Relaxed structures: P-6m2 NbN(10-10) on Fm-3m PbSe(100)

9 cells of NbN(10-10) on 4 of PbSe(100), with [1-210] along [011]; the film is strained by +0.8% and −1.7% in the plane and +0.3% along its normal. The learned potential PET-MAD placed the film on the substrate, for up to three pairs of terminations. DFT then relaxed up to 6 Å on each side of the interface, with the rest of the substrate held and the rest of the film rigid, and the same atoms of each slab alone.

The interface (45 N, 45 Nb, 32 Pb and 32 Se atoms), relaxed in r2SCAN+rVV10:
154
Lattice="8.6904 0 0 0 8.6904 0 0 0 50.4" pbc="T T F"
Pb 2.167 2.171 7.633
Pb 6.513 2.171 7.633
Se 4.343 4.338 7.613
Se 8.688 4.338 7.613
Pb 2.167 6.516 7.633
Pb 6.513 6.516 7.633
Se 4.343 8.683 7.613
Se 8.688 8.683 7.613
Pb 4.342 0 10.51
Pb 8.687 0 10.51
Se 2.168 2.169 10.518
Se 6.513 2.169 10.518
Pb 4.342 4.345 10.51
Pb 8.687 4.345 10.51
Se 2.168 6.514 10.518
Se 6.513 6.514 10.518
Se 0 0 13.719
Se 4.345 0 13.719
Pb 2.173 2.173 13.719
Pb 6.518 2.173 13.719
Se 0 4.345 13.719
Se 4.345 4.345 13.719
Pb 2.173 6.518 13.719
Pb 6.518 6.518 13.719
Pb 0 0 16.792
Pb 4.345 0 16.792
Se 2.173 2.173 16.792
Se 6.518 2.173 16.792
Pb 0 4.345 16.792
Pb 4.345 4.345 16.792
Se 2.173 6.518 16.792
Se 6.518 6.518 16.792
Se 0 0 19.864
Se 4.345 0 19.864
Pb 2.173 2.173 19.864
Pb 6.518 2.173 19.864
Se 0 4.345 19.864
Se 4.345 4.345 19.864
Pb 2.173 6.518 19.864
Pb 6.518 6.518 19.864
Pb 0 0 22.937
Pb 4.345 0 22.937
Se 2.173 2.173 22.937
Se 6.518 2.173 22.937
Pb 0 4.345 22.937
Pb 4.345 4.345 22.937
Se 2.173 6.518 22.937
Se 6.518 6.518 22.937
Se 4.345 -0.001 26.04
Se 8.682 0.001 26.063
Pb 2.174 2.161 26.071
Pb 6.51 2.16 26.074
Se 4.348 4.336 26.084
Se 8.679 4.335 26.104
Pb 2.174 6.522 26.062
Pb 6.509 6.524 26.073
Se 2.178 2.169 28.92
Se 2.169 6.514 28.873
Se 6.515 6.531 28.928
Se 6.508 2.156 28.99
Pb 4.372 0.027 29.106
Pb 8.667 0.011 29.092
Pb 4.343 4.332 29.083
Pb 0.012 4.353 29.075
N 2.049 0.506 31.92
N 4.933 0.504 31.856
N 7.863 0.505 31.872
N 2.049 3.435 31.94
N 4.934 3.438 31.884
N 7.861 3.436 31.899
N 4.932 6.309 31.928
N 7.863 6.31 31.94
N 2.05 6.312 31.982
Nb 0.61 1.972 32.535
Nb 3.491 1.972 32.524
Nb 6.399 1.973 32.459
Nb 6.398 4.871 32.533
Nb 6.398 7.754 32.513
Nb 0.606 4.87 32.569
Nb 3.496 4.871 32.564
Nb 0.608 7.756 32.562
Nb 3.494 7.755 32.554
N 0.6 0.525 34.288
N 3.504 0.524 34.282
N 6.396 0.521 34.254
N 0.601 3.412 34.296
N 3.503 3.413 34.29
N 6.396 3.417 34.266
N 0.601 6.316 34.312
N 3.503 6.316 34.308
N 6.396 6.315 34.287
Nb 2.053 1.969 35.137
Nb 4.954 1.969 35.121
Nb 7.839 1.969 35.124
Nb 4.952 4.865 35.14
Nb 7.841 4.865 35.142
Nb 2.053 7.765 35.147
Nb 4.953 7.765 35.135
Nb 7.84 7.765 35.137
Nb 2.053 4.865 35.15
N 2.053 0.521 36.853
N 4.949 0.521 36.853
N 7.846 0.521 36.853
N 2.053 3.418 36.853
N 4.949 3.418 36.853
N 7.846 3.418 36.853
N 2.053 6.315 36.853
N 4.949 6.315 36.853
N 7.846 6.315 36.853
Nb 0.601 1.97 37.711
Nb 3.497 1.97 37.711
Nb 6.394 1.97 37.711
Nb 0.601 4.867 37.711
Nb 3.497 4.867 37.711
Nb 6.394 4.867 37.711
Nb 0.601 7.763 37.711
Nb 3.497 7.763 37.711
Nb 6.394 7.763 37.711
N 0.598 0.521 39.415
N 3.494 0.521 39.415
N 6.391 0.521 39.415
N 0.598 3.418 39.415
N 3.494 3.418 39.415
N 6.391 3.418 39.415
N 0.598 6.315 39.415
N 3.494 6.315 39.415
N 6.391 6.315 39.415
Nb 2.046 1.97 40.282
Nb 4.942 1.97 40.282
Nb 7.839 1.97 40.282
Nb 2.046 4.867 40.282
Nb 4.942 4.867 40.282
Nb 7.839 4.867 40.282
Nb 2.046 7.763 40.282
Nb 4.942 7.763 40.282
Nb 7.839 7.763 40.282
N 2.046 0.522 41.962
N 4.943 0.522 41.962
N 7.84 0.522 41.962
N 2.046 3.419 41.962
N 4.943 3.419 41.962
N 7.84 3.419 41.962
N 2.046 6.316 41.962
N 4.943 6.316 41.962
N 7.84 6.316 41.962
Nb 0.599 1.974 42.825
Nb 3.496 1.974 42.825
Nb 6.392 1.974 42.825
Nb 0.599 4.871 42.825
Nb 3.496 4.871 42.825
Nb 6.392 4.871 42.825
Nb 0.599 7.768 42.825
Nb 3.496 7.768 42.825
Nb 6.392 7.768 42.825

The strained slab of P-6m2 NbN(10-10) alone (45 N and 45 Nb atoms), relaxed in r2SCAN+rVV10:
90
Lattice="8.6904 0 0 0 8.6904 0 0 0 24" pbc="T T F"
N 2.056 0.525 6.536
N 4.953 0.525 6.536
N 7.85 0.525 6.536
N 2.056 3.422 6.536
N 4.953 3.422 6.536
N 7.85 3.422 6.536
N 2.056 6.318 6.536
N 4.953 6.318 6.536
N 7.85 6.318 6.536
Nb 0.608 1.974 7.149
Nb 3.505 1.974 7.149
Nb 6.402 1.974 7.149
Nb 0.608 4.871 7.149
Nb 3.505 4.871 7.149
Nb 6.402 4.871 7.149
Nb 0.608 7.768 7.149
Nb 3.505 7.768 7.149
Nb 6.402 7.768 7.149
N 0.608 0.524 8.917
N 3.504 0.524 8.917
N 6.401 0.524 8.917
N 0.608 3.421 8.917
N 3.504 3.421 8.917
N 6.401 3.421 8.917
N 0.608 6.318 8.917
N 3.504 6.318 8.917
N 6.401 6.318 8.917
Nb 2.056 1.973 9.768
Nb 4.953 1.973 9.768
Nb 7.85 1.973 9.768
Nb 2.056 4.87 9.768
Nb 4.953 4.87 9.768
Nb 7.85 4.87 9.768
Nb 2.056 7.767 9.768
Nb 4.953 7.767 9.768
Nb 7.85 7.767 9.768
N 2.057 0.524 11.488
N 4.954 0.524 11.488
N 7.851 0.524 11.488
N 2.057 3.421 11.488
N 4.954 3.421 11.488
N 7.851 3.421 11.488
N 2.057 6.318 11.488
N 4.954 6.318 11.488
N 7.851 6.318 11.488
Nb 0.605 1.973 12.346
Nb 3.502 1.973 12.346
Nb 6.399 1.973 12.346
Nb 0.605 4.87 12.346
Nb 3.502 4.87 12.346
Nb 6.399 4.87 12.346
Nb 0.605 7.767 12.346
Nb 3.502 7.767 12.346
Nb 6.399 7.767 12.346
N 0.602 0.524 14.05
N 3.499 0.524 14.05
N 6.396 0.524 14.05
N 0.602 3.421 14.05
N 3.499 3.421 14.05
N 6.396 3.421 14.05
N 0.602 6.318 14.05
N 3.499 6.318 14.05
N 6.396 6.318 14.05
Nb 2.05 1.973 14.917
Nb 4.947 1.973 14.917
Nb 7.844 1.973 14.917
Nb 2.05 4.87 14.917
Nb 4.947 4.87 14.917
Nb 7.844 4.87 14.917
Nb 2.05 7.767 14.917
Nb 4.947 7.767 14.917
Nb 7.844 7.767 14.917
N 2.051 0.525 16.597
N 4.947 0.525 16.597
N 7.844 0.525 16.597
N 2.051 3.422 16.597
N 4.947 3.422 16.597
N 7.844 3.422 16.597
N 2.051 6.319 16.597
N 4.947 6.319 16.597
N 7.844 6.319 16.597
Nb 0.604 1.978 17.46
Nb 3.5 1.978 17.46
Nb 6.397 1.978 17.46
Nb 0.604 4.874 17.46
Nb 3.5 4.874 17.46
Nb 6.397 4.874 17.46
Nb 0.604 7.771 17.46
Nb 3.5 7.771 17.46
Nb 6.397 7.771 17.46
